Relaxed surfaces of CoTe3 (R-3)

Miller indices refer to the conventional cell with roughly a = 9.2 Å, c = 11.2 Å. A slab's termination, or an adsorbate's site, needn't be the most stable one. Unless it was free, the lattice is the bulk crystal's, which may come from another functional.

A (10-11) slab (12 Co and 36 Te atoms), relaxed in RPBE:
48
Lattice="9.3082 0 0 0 9.5462 0 0 0 27.5844" pbc="T T F"
Te 9.028 1.609 6.708
Te 6.576 1.337 8.065
Te 2.641 6.352 8.094
Te 1.549 3.221 8.172
Te 6.187 7.986 8.191
Co 0.635 5.364 9.219
Te 7.532 4.875 9.36
Te 9.204 7.774 9.571
Te 3.156 9.517 9.743
Te 4.483 3.348 9.83
Co 6.793 2.294 10.464
Co 2.308 7.123 10.523
Co 6.77 7.192 10.545
Co 2.18 2.362 10.586
Te 9.165 1.357 10.902
Te 4.56 6.091 11.066
Te 5.731 9.536 11.424
Te 1.273 4.737 11.496
Te 7.099 3.448 12.707
Te 7.852 6.859 12.795
Te 2.39 8.216 12.789
Te 3.225 2.039 12.869
Te 8.984 0.076 13.675
Co 9.034 4.794 13.759
Co 4.446 9.525 13.825
Te 4.497 4.697 13.909
Te 0.947 2.734 14.715
Te 1.782 6.103 14.796
Te 5.628 7.46 14.789
Te 6.382 1.325 14.878
Te 2.899 0.036 16.088
Te 7.75 4.783 16.16
Te 8.92 8.229 16.519
Te 4.315 3.417 16.683
Co 1.992 2.411 16.999
Co 6.711 7.127 17.039
Co 6.687 2.479 17.121
Co 1.864 7.196 17.062
Te 8.998 1.425 17.754
Te 1.016 4.803 17.841
Te 4.276 6.545 18.013
Te 5.948 9.444 18.224
Co 3.537 8.955 18.366
Te 2.623 1.552 19.413
Te 7.293 6.333 19.394
Te 6.905 3.436 19.52
Te 1.531 7.968 19.491
Te 4.452 3.164 20.877

A (10-11) slab with H added as an adsorbate (12 Co, 1 H and 36 Te atoms), relaxed in RPBE with the first 26 atoms held:
49
Lattice="9.3082 0 0 0 9.5462 0 0 0 27.5844" pbc="T T F"
Te 9.028 1.609 5.458
Te 6.576 1.337 6.815
Te 2.641 6.352 6.844
Te 1.549 3.221 6.922
Te 6.187 7.986 6.941
Co 0.635 5.364 7.969
Te 7.532 4.875 8.11
Te 9.204 7.774 8.321
Te 3.156 9.517 8.493
Te 4.483 3.348 8.58
Co 6.793 2.294 9.214
Co 2.18 2.362 9.336
Co 2.308 7.123 9.273
Co 6.77 7.192 9.295
Te 9.165 1.357 9.652
Te 4.56 6.091 9.816
Te 1.273 4.737 10.246
Te 5.731 9.536 10.174
Te 7.099 3.448 11.457
Te 7.852 6.859 11.545
Te 2.39 8.216 11.539
Te 3.225 2.039 11.619
Te 8.984 0.076 12.425
Co 9.034 4.794 12.509
Co 4.446 9.525 12.575
Te 4.497 4.697 12.659
Te 0.946 2.739 13.466
Te 1.785 6.109 13.545
Te 5.626 7.463 13.535
Te 6.381 1.328 13.632
Te 2.888 0.015 14.87
Te 7.757 4.789 14.909
Te 8.933 8.237 15.27
Te 4.309 3.397 15.42
Co 1.976 2.43 15.752
Co 6.72 7.129 15.774
Co 1.883 7.209 15.81
Co 6.677 2.476 15.874
Te 8.989 1.443 16.517
Te 1.029 4.804 16.607
Te 4.313 6.483 16.762
Te 5.987 9.43 16.982
Co 3.562 8.87 17.259
Te 2.614 1.545 18.119
Te 7.271 6.387 18.14
Te 1.469 7.83 18.241
Te 6.898 3.446 18.268
H 4.004 8.657 18.664
Te 4.46 3.09 19.623

A (10-11) slab with H added as an adsorbate (12 Co, 1 H and 36 Te atoms), relaxed in RPBE with the first 26 atoms held:
49
Lattice="9.3082 0 0 0 9.5462 0 0 0 27.5844" pbc="T T F"
Te 9.028 1.609 5.458
Te 6.576 1.337 6.815
Te 2.641 6.352 6.844
Te 1.549 3.221 6.922
Te 6.187 7.986 6.941
Co 0.635 5.364 7.969
Te 7.532 4.875 8.11
Te 9.204 7.774 8.321
Te 3.156 9.517 8.493
Te 4.483 3.348 8.58
Co 6.793 2.294 9.214
Co 2.18 2.362 9.336
Co 2.308 7.123 9.273
Co 6.77 7.192 9.295
Te 9.165 1.357 9.652
Te 4.56 6.091 9.816
Te 1.273 4.737 10.246
Te 5.731 9.536 10.174
Te 7.099 3.448 11.457
Te 7.852 6.859 11.545
Te 2.39 8.216 11.539
Te 3.225 2.039 11.619
Te 8.984 0.076 12.425
Co 9.034 4.794 12.509
Co 4.446 9.525 12.575
Te 4.497 4.697 12.659
Te 0.947 2.735 13.436
Te 5.634 7.467 13.537
Te 6.368 1.328 13.629
Te 1.777 6.12 13.584
Te 2.886 0.012 14.909
Te 7.741 4.783 14.897
Te 8.923 8.224 15.301
Te 4.321 3.396 15.41
Co 1.989 2.422 15.713
Co 6.718 7.126 15.797
Co 6.674 2.448 15.889
Co 1.863 7.215 15.885
Te 8.991 1.423 16.492
Te 0.999 4.739 16.532
Te 4.315 6.537 16.722
Te 5.963 9.436 17.019
Co 3.557 8.95 17.208
Te 2.646 1.6 18.096
Te 7.286 6.318 18.161
Te 6.914 3.44 18.269
Te 1.722 7.728 18.451
H 0.52 8.924 18.612
Te 4.437 3.176 19.6

A (10-11) slab with S added as an adsorbate (12 Co, 1 S and 36 Te atoms), relaxed in RPBE with the first 26 atoms held:
49
Lattice="9.3082 0 0 0 9.5462 0 0 0 27.5844" pbc="T T F"
Te 9.028 1.609 5.458
Te 6.576 1.337 6.815
Te 2.641 6.352 6.844
Te 1.549 3.221 6.922
Te 6.187 7.986 6.941
Co 0.635 5.364 7.969
Te 7.532 4.875 8.11
Te 9.204 7.774 8.321
Te 3.156 9.517 8.493
Te 4.483 3.348 8.58
Co 6.793 2.294 9.214
Co 2.18 2.362 9.336
Co 2.308 7.123 9.273
Co 6.77 7.192 9.295
Te 9.165 1.357 9.652
Te 4.56 6.091 9.816
Te 1.273 4.737 10.246
Te 5.731 9.536 10.174
Te 7.099 3.448 11.457
Te 7.852 6.859 11.545
Te 2.39 8.216 11.539
Te 3.225 2.039 11.619
Te 8.984 0.076 12.425
Co 9.034 4.794 12.509
Co 4.446 9.525 12.575
Te 4.497 4.697 12.659
Te 0.95 2.736 13.459
Te 5.615 7.461 13.531
Te 6.379 1.324 13.633
Te 1.777 6.116 13.563
Te 2.901 0.015 14.935
Te 7.745 4.786 14.908
Te 8.928 8.206 15.286
Te 4.313 3.398 15.41
Co 1.972 2.467 15.743
Co 6.707 7.11 15.761
Co 6.673 2.451 15.889
Co 1.876 7.153 15.867
Te 9.004 1.441 16.532
Te 0.988 4.769 16.596
Te 4.292 6.464 16.65
Te 6.027 9.426 17.006
Co 3.619 8.888 17.26
Te 2.664 1.638 18.109
Te 7.216 6.346 18.152
Te 6.883 3.441 18.279
Te 1.387 7.967 18.296
S 3.547 7.966 19.346
Te 4.412 3.227 19.625

A (10-11) slab with S added as an adsorbate (12 Co, 1 S and 36 Te atoms), relaxed in RPBE with the first 26 atoms held:
49
Lattice="9.3082 0 0 0 9.5462 0 0 0 27.5844" pbc="T T F"
Te 9.028 1.609 5.458
Te 6.576 1.337 6.815
Te 2.641 6.352 6.844
Te 1.549 3.221 6.922
Te 6.187 7.986 6.941
Co 0.635 5.364 7.969
Te 7.532 4.875 8.11
Te 9.204 7.774 8.321
Te 3.156 9.517 8.493
Te 4.483 3.348 8.58
Co 6.793 2.294 9.214
Co 2.18 2.362 9.336
Co 2.308 7.123 9.273
Co 6.77 7.192 9.295
Te 9.165 1.357 9.652
Te 4.56 6.091 9.816
Te 1.273 4.737 10.246
Te 5.731 9.536 10.174
Te 7.099 3.448 11.457
Te 7.852 6.859 11.545
Te 2.39 8.216 11.539
Te 3.225 2.039 11.619
Te 8.984 0.076 12.425
Co 9.034 4.794 12.509
Co 4.446 9.525 12.575
Te 4.497 4.697 12.659
Te 0.932 2.735 13.45
Te 6.373 1.312 13.598
Te 1.784 6.11 13.564
Te 5.652 7.478 13.552
Te 2.882 0.022 14.883
Te 7.731 4.799 14.956
Te 8.987 8.227 15.292
Te 4.293 3.402 15.424
Co 1.967 2.417 15.724
Co 6.617 2.407 15.834
Co 6.772 7.21 15.82
Co 1.925 7.168 15.872
Te 8.956 1.439 16.502
Te 0.951 4.744 16.559
Te 4.399 6.523 16.725
Te 5.933 9.481 16.976
Co 3.533 8.96 17.169
Te 2.553 1.544 18.125
Te 6.795 3.302 18.257
Te 7.506 6.615 18.254
Te 1.927 7.513 18.458
S 9.02 8.402 19.153
Te 4.372 3.045 19.632

A (10-11) slab with S added as an adsorbate (12 Co, 1 S and 36 Te atoms), relaxed in RPBE with the first 26 atoms held:
49
Lattice="9.3082 0 0 0 9.5462 0 0 0 27.5844" pbc="T T F"
Te 9.028 1.609 5.458
Te 6.576 1.337 6.815
Te 2.641 6.352 6.844
Te 1.549 3.221 6.922
Te 6.187 7.986 6.941
Co 0.635 5.364 7.969
Te 7.532 4.875 8.11
Te 9.204 7.774 8.321
Te 3.156 9.517 8.493
Te 4.483 3.348 8.58
Co 6.793 2.294 9.214
Co 2.18 2.362 9.336
Co 2.308 7.123 9.273
Co 6.77 7.192 9.295
Te 9.165 1.357 9.652
Te 4.56 6.091 9.816
Te 1.273 4.737 10.246
Te 5.731 9.536 10.174
Te 7.099 3.448 11.457
Te 7.852 6.859 11.545
Te 2.39 8.216 11.539
Te 3.225 2.039 11.619
Te 8.984 0.076 12.425
Co 9.034 4.794 12.509
Co 4.446 9.525 12.575
Te 4.497 4.697 12.659
Te 0.956 2.765 13.513
Te 5.625 7.468 13.537
Te 6.369 1.316 13.632
Te 1.786 6.093 13.557
Te 7.716 4.764 14.858
Te 2.889 9.535 14.901
Te 8.925 8.204 15.271
Te 4.34 3.361 15.44
Co 2.016 2.424 15.799
Co 6.716 7.13 15.769
Co 6.677 2.358 15.912
Co 1.856 7.179 15.85
Te 9.026 1.358 16.533
Te 1.024 4.79 16.713
Te 4.357 6.504 16.726
Te 5.953 9.395 17.015
Co 3.538 8.848 17.177
Te 2.677 1.505 18.137
Te 7.303 6.318 18.108
Te 6.955 3.395 18.254
Te 1.611 7.776 18.4
S 2.078 5.438 19.023
Te 4.662 2.773 19.737
